Relaxed crystal structures

Ba5IrAu2 (C2/c), relaxed in r2SCAN:
{"group": "C2/c", "cell": {"a": 19.182, "b": 7.768, "c": 8.553, "beta": 96.87}, "sites": [["Ba", "4e", 0, 0.0698, 0.25], ["Ba", "8f", 0.1023, 0.3888, 0.9205], ["Ba", "8f", 0.2125, 0.0688, 0.3029], ["Ir", "4c", 0.25, 0.25, 0], ["Au", "8f", 0.096, 0.2082, 0.5681]]}

Rb3AuSn4 (Pmmn), relaxed in r2SCAN:
{"group": "Pmmn", "origin": 2, "cell": {"a": 7.257, "b": 13.238, "c": 6.629}, "sites": [["Rb", "2a", 0.25, 0.25, 0.057], ["Rb", "4e", 0.25, 0.0071, 0.6697], ["Au", "2b", 0.25, 0.75, 0.8142], ["Sn", "4e", 0.25, 0.633, 0.1664], ["Sn", "4f", 0.5353, 0.25, 0.5388]]}

Rb3AuSn4 (Pmmn), relaxed in HSEsol:
{"group": "Pmmn", "origin": 2, "cell": {"a": 7.064, "b": 13.226, "c": 6.552}, "sites": [["Rb", "2a", 0.25, 0.25, 0.0518], ["Rb", "4e", 0.25, 0.0055, 0.6718], ["Au", "2b", 0.25, 0.75, 0.8142], ["Sn", "4e", 0.25, 0.6345, 0.1689], ["Sn", "4f", 0.5292, 0.25, 0.5376]]}

Cs3AuPb4 (Pmmn), relaxed in r2SCAN:
{"group": "Pmmn", "origin": 2, "cell": {"a": 7.475, "b": 14.097, "c": 6.937}, "sites": [["Cs", "2a", 0.25, 0.25, 0.0483], ["Cs", "4e", 0.25, 0.002, 0.6745], ["Au", "2b", 0.25, 0.75, 0.8155], ["Pb", "4e", 0.25, 0.6357, 0.1676], ["Pb", "4f", 0.5315, 0.25, 0.535]]}

Pr3Au3Bi4 (I-43d), relaxed in r2SCAN:
{"group": "I-43d", "cell": {"a": 10.315}, "sites": [["Pr", "12a", 0.375, 0, 0.25], ["Au", "12b", 0.875, 0, 0.25], ["Bi", "16c", 0.0874, 0.0874, 0.0874]]}
